Relaxed structures from a DFT study of the etch step (*Si)2SiF2 + HF(g) + H2O(g) → (*Si)SiF3 + *SiH + H2O(g) (HF breaking the Si-Si back bond, with H2O as the proton's relay; once the site has reacted with 1 HF) on Si(111), with one H on each top Si atom

They can include metastable forms and reference structures, such as a clean host or a free molecule. Learned potentials proposed many of the starting structures, and made any amorphous part.

A slab (F3H21OSi54), relaxed in r2SCAN+rVV10 with the first 27 atoms held:
79
Lattice="11.531 0 0 -5.7655 9.9861 0 0 0 25" pbc="T T F"
H 1.922 1.11 6
H 5.765 1.11 6
H 9.609 1.11 6
H 0 4.438 6
H 3.844 4.438 6
H 7.687 4.438 6
H -1.922 7.767 6
H 1.922 7.767 6
H 5.766 7.767 6
Si 1.922 1.11 7.496
Si 5.765 1.11 7.496
Si 9.609 1.11 7.496
Si 0 4.438 7.496
Si 3.844 4.438 7.496
Si 7.687 4.438 7.496
Si -1.922 7.767 7.496
Si 1.922 7.767 7.496
Si 5.766 7.767 7.496
Si 0 0 8.28
Si 3.844 0 8.28
Si 7.687 0 8.28
Si -1.922 3.329 8.28
Si 1.922 3.329 8.28
Si 5.766 3.329 8.28
Si -3.844 6.657 8.28
Si 0 6.657 8.28
Si 3.844 6.657 8.28
Si 3.848 0.03 10.645
Si 1.915 3.322 10.645
Si 5.768 3.332 10.632
Si 9.599 3.317 10.63
Si 0.026 6.643 10.641
Si -3.79 6.69 10.585
Si 3.847 6.655 10.63
Si 1.911 9.983 10.631
Si 5.754 9.985 10.629
Si 5.829 5.584 11.298
Si -0.011 2.212 11.431
Si 7.676 2.211 11.433
Si -1.913 5.54 11.394
Si -3.844 8.888 11.397
Si -0.009 8.867 11.414
Si 3.832 8.871 11.418
Si 3.841 2.253 11.482
Si 1.947 5.525 11.474
Si 5.85 5.591 13.605
H 4.544 4.847 13.711
Si -2.004 5.527 13.73
Si -3.896 8.82 13.737
Si -0.038 2.197 13.785
Si 7.641 2.19 13.792
Si 1.83 5.532 13.85
Si -0.044 8.85 13.76
Si 3.796 8.857 13.769
Si 3.794 2.15 13.863
Si 1.853 1.015 14.54
Si 9.57 1.086 14.545
Si -0.122 4.426 14.536
Si 7.631 4.411 14.532
Si -1.969 7.734 14.514
Si 5.709 7.731 14.511
Si 5.74 1.057 14.579
Si 1.874 7.764 14.561
Si 3.313 4.14 15.038
H 1.832 0.939 16.03
H 9.58 1.078 16.039
H -0.19 4.448 16.026
H 7.614 4.509 16.015
F 4.403 4.799 16.023
H -1.973 7.73 16.009
H 5.75 7.671 16.001
H 5.771 0.989 16.066
H 1.877 7.808 16.055
F 2.355 3.571 16.25
H 3.297 2.779 17.643
F 6.38 2.935 17.62
H 5.473 2.721 17.823
O 3.958 2.301 18.164
H 3.734 2.462 19.084

A slab (F3H21OSi54), relaxed in r2SCAN+rVV10 with the first 27 atoms held:
79
Lattice="11.531 0 0 -5.7655 9.9861 0 0 0 25" pbc="T T F"
H 1.922 1.11 6
H 5.765 1.11 6
H 9.609 1.11 6
H 0 4.438 6
H 3.844 4.438 6
H 7.687 4.438 6
H -1.922 7.767 6
H 1.922 7.767 6
H 5.766 7.767 6
Si 1.922 1.11 7.496
Si 5.765 1.11 7.496
Si 9.609 1.11 7.496
Si 0 4.438 7.496
Si 3.844 4.438 7.496
Si 7.687 4.438 7.496
Si -1.922 7.767 7.496
Si 1.922 7.767 7.496
Si 5.766 7.767 7.496
Si 0 0 8.28
Si 3.844 0 8.28
Si 7.687 0 8.28
Si -1.922 3.329 8.28
Si 1.922 3.329 8.28
Si 5.766 3.329 8.28
Si -3.844 6.657 8.28
Si 0 6.657 8.28
Si 3.844 6.657 8.28
Si 3.845 0.031 10.64
Si 1.913 3.326 10.646
Si 5.766 3.334 10.631
Si 9.602 3.318 10.629
Si 0.026 6.645 10.644
Si -3.79 6.689 10.585
Si 3.846 6.658 10.633
Si 1.915 9.978 10.631
Si 5.75 9.983 10.632
Si 5.828 5.585 11.299
Si -0.011 2.212 11.433
Si 7.678 2.21 11.418
Si -1.913 5.54 11.396
Si -3.844 8.889 11.393
Si -0.013 8.873 11.41
Si 3.832 8.869 11.438
Si 3.838 2.253 11.475
Si 1.949 5.527 11.481
Si 5.848 5.595 13.607
H 4.555 4.831 13.713
Si -1.995 5.529 13.735
Si -3.905 8.813 13.729
Si -0.037 2.194 13.788
Si 7.649 2.185 13.77
Si 3.798 8.848 13.798
Si -0.044 8.85 13.754
Si 3.784 2.142 13.851
Si 1.843 5.536 13.862
Si 1.851 1.004 14.539
Si 9.571 1.085 14.549
Si -0.112 4.426 14.535
Si 7.633 4.404 14.511
Si -1.972 7.74 14.509
Si 5.716 7.725 14.537
Si 5.741 1.065 14.561
Si 1.861 7.768 14.575
Si 3.319 4.119 15.042
H 1.837 0.934 16.029
H 9.57 1.101 16.043
H -0.19 4.45 16.027
H 7.603 4.471 16.001
F 4.434 4.731 16.028
H -1.971 7.737 16.005
H 5.806 7.662 16.019
H 5.782 1.04 16.054
H 1.801 7.827 16.062
F 2.344 3.572 16.246
F 3.822 7.427 17.516
H 2.265 4.773 17.707
H 3.256 6.717 17.81
O 2.24 5.563 18.263
H 1.319 5.836 18.28

A slab (F3H19Si54), relaxed in r2SCAN+rVV10 with the first 27 atoms held:
76
Lattice="11.531 0 0 -5.7655 9.9861 0 0 0 25" pbc="T T F"
H 1.922 1.11 6
H 5.766 1.11 6
H 9.609 1.11 6
H 0 4.438 6
H 3.844 4.438 6
H 7.687 4.438 6
H -1.922 7.767 6
H 1.922 7.767 6
H 5.766 7.767 6
Si 1.922 1.11 7.496
Si 5.766 1.11 7.496
Si 9.609 1.11 7.496
Si 0 4.438 7.496
Si 3.844 4.438 7.496
Si 7.687 4.438 7.496
Si -1.922 7.767 7.496
Si 1.922 7.767 7.496
Si 5.766 7.767 7.496
Si 0 0 8.28
Si 3.844 0 8.28
Si 7.687 0 8.28
Si -1.922 3.329 8.28
Si 1.922 3.329 8.28
Si 5.766 3.329 8.28
Si -3.844 6.658 8.28
Si 0 6.658 8.28
Si 3.844 6.658 8.28
Si 7.677 0.003 10.626
Si 11.519 0.008 10.624
Si 1.923 3.323 10.649
Si 5.761 3.334 10.627
Si 9.6 3.33 10.629
Si -3.808 6.676 10.594
Si 3.851 6.657 10.642
Si -1.923 9.973 10.609
Si 0.052 6.625 10.672
Si 5.813 5.577 11.343
Si -0.011 2.223 11.423
Si 3.844 2.195 11.398
Si 7.675 2.222 11.414
Si -1.915 5.551 11.406
Si -3.854 8.883 11.387
Si -0.008 8.866 11.398
Si 3.833 8.883 11.409
Si 1.99 5.507 11.559
Si 3.774 2.101 13.736
Si -2.037 5.569 13.747
Si 5.79 5.649 13.661
Si -3.901 8.884 13.725
Si -0.08 8.915 13.735
Si -0.046 2.242 13.773
Si 7.634 2.234 13.765
Si 3.793 8.904 13.754
H 4.479 5.033 13.926
Si 1.799 5.611 13.991
H 3.716 3.511 14.18
Si 1.844 1.073 14.533
Si 5.722 1.118 14.537
Si 9.56 1.133 14.526
Si 7.59 4.45 14.525
Si -1.987 7.786 14.513
Si 5.722 7.809 14.511
Si 1.83 7.887 14.55
Si -0.167 4.458 14.557
H 1.853 0.973 16.018
H 5.725 1.09 16.031
H 9.567 1.12 16.021
H -0.251 4.398 16.048
H 7.598 4.478 16.018
Si 2.793 4.914 16.009
H -1.981 7.791 16.007
H 5.762 7.783 16.002
H 1.84 8.04 16.033
F 4.315 5.21 16.344
F 2.561 3.402 16.431
F 1.986 5.731 17.103

A slab (F3H19Si54), relaxed in r2SCAN+rVV10 with the first 27 atoms held:
76
Lattice="11.531 0 0 -5.7655 9.9861 0 0 0 25" pbc="T T F"
H 1.922 1.11 6
H 5.765 1.11 6
H 9.609 1.11 6
H 0 4.438 6
H 3.844 4.438 6
H 7.687 4.438 6
H -1.922 7.767 6
H 1.922 7.767 6
H 5.766 7.767 6
Si 1.922 1.11 7.496
Si 5.765 1.11 7.496
Si 9.609 1.11 7.496
Si 0 4.438 7.496
Si 3.844 4.438 7.496
Si 7.687 4.438 7.496
Si -1.922 7.767 7.496
Si 1.922 7.767 7.496
Si 5.766 7.767 7.496
Si 0 0 8.28
Si 3.844 0 8.28
Si 7.687 0 8.28
Si -1.922 3.329 8.28
Si 1.922 3.329 8.28
Si 5.766 3.329 8.28
Si -3.844 6.657 8.28
Si 0 6.657 8.28
Si 3.844 6.657 8.28
Si 7.679 0.005 10.627
Si 11.519 0.007 10.623
Si 1.925 3.323 10.646
Si 5.76 3.332 10.627
Si 9.6 3.333 10.627
Si -3.821 6.671 10.602
Si 3.851 6.658 10.646
Si -1.922 9.959 10.602
Si 0.054 6.627 10.673
Si -0.011 2.224 11.414
Si 3.843 2.179 11.371
Si 7.677 2.225 11.415
Si -1.916 5.555 11.403
Si 5.8 5.568 11.372
Si -3.854 8.882 11.39
Si -0.003 8.868 11.404
Si 3.834 8.884 11.414
Si 1.992 5.508 11.56
Si 3.768 2.124 13.698
Si -2.017 5.584 13.743
Si 5.811 5.66 13.7
Si -3.891 8.904 13.728
Si -0.079 8.943 13.743
Si -0.048 2.245 13.76
Si 7.64 2.247 13.766
Si 3.798 8.905 13.76
Si 1.798 5.62 13.993
H 3.677 3.553 14.052
H 4.531 5.02 14.057
Si 1.852 1.1 14.522
Si 9.562 1.137 14.525
Si 5.712 1.155 14.532
Si 7.624 4.462 14.532
Si -1.979 7.801 14.515
Si 5.739 7.831 14.523
Si -0.16 4.456 14.552
Si 1.826 7.898 14.552
H 1.875 1.046 16.012
H 5.704 1.13 16.025
H 9.576 1.129 16.019
H -0.261 4.373 16.039
H 7.641 4.482 16.025
Si 2.816 5.035 16.03
H -1.975 7.798 16.009
H 5.798 7.84 16.012
H 1.847 8.026 16.039
F 2.953 3.502 16.416
F 4.207 5.689 16.418
F 1.805 5.613 17.107
